Ca2BiI (P3m1)

The formula and the starting structure were drawn at random, so another structure may well be more stable.

The geometry is from PBEsol (VASP, 450 eV cutoff) under symmetry constraints. Single-point runs followed with G0W0@PBE (VASP). Values from the machine-learned potential PET-OMat-S+D3(BJ) and SCAN (VASP) follow a separate relaxation.

Computing times, on virtual CPUs of a shared Intel Xeon server
Method | k-points | One run
PBEsol (VASP) | 7×7×3 | not given
SCAN (VASP) | 7×7×3 | not given
PBE0 (PySCF) | 4×4×2 | 58 min on 1 CPU
G0W0@PBE (VASP) | 3×3×2 | not given
PET-OMat-S+D3(BJ) | n/a | under 1 s on 1 CPU
One run is the wall time to compute the 4-atom cell from scratch, at fixed geometry with those k-points, plus any analysis of its bands, orbitals and charges, which differs between methods.

The G0W0@PBE gap is rough, as its k-mesh is coarse. Spin-orbit coupling is left out of the properties listed below, though the crystal holds Bi and I. The formation energy's elemental references include the I2 molecule.

The crystal is trigonal (P3m1). Its primitive cell in extended XYZ format, in Å:
4
Lattice="4.723 0 0 -2.3615 4.0903 0 0 0 8.0644" pbc="T T T"
Ca 2.362 1.363 2.009
Ca 0 0 5.08
I 0 0 0.133
Bi 0 2.727 3.654

Property | Method and value
Band gap (eV) | PBEsol gives 1.44, G0W0@PBE gives 2.15, SCAN gives 1.70
Formation energy (eV/atom) | PBEsol gives −1.201, PET-OMat-S+D3(BJ) gives −1.209, SCAN gives −1.311
Volume per atom (Å³) | PBEsol gives 38.95, PET-OMat-S+D3(BJ) gives 38.97, SCAN gives 39.92
Mean static permittivity | PBEsol gives 10.2
Bulk modulus (GPa) | PBEsol gives 26
Mean electronic permittivity | PBEsol gives 6.41
Shear modulus (GPa) | PBEsol gives 5

In PBEsol the gap is nearly direct; the valence edge is mainly Bi p and Ca d; the conduction edge is mainly Bi s, I s and Ca s. The hybrid PBE0 in the program PySCF disagrees on the band gap, giving 2.69 eV.

At 0 K, PBEsol finds no imaginary vibration at the zone centre, though local-orbital LDA in the program SIESTA finds almost no stiffness against one strain.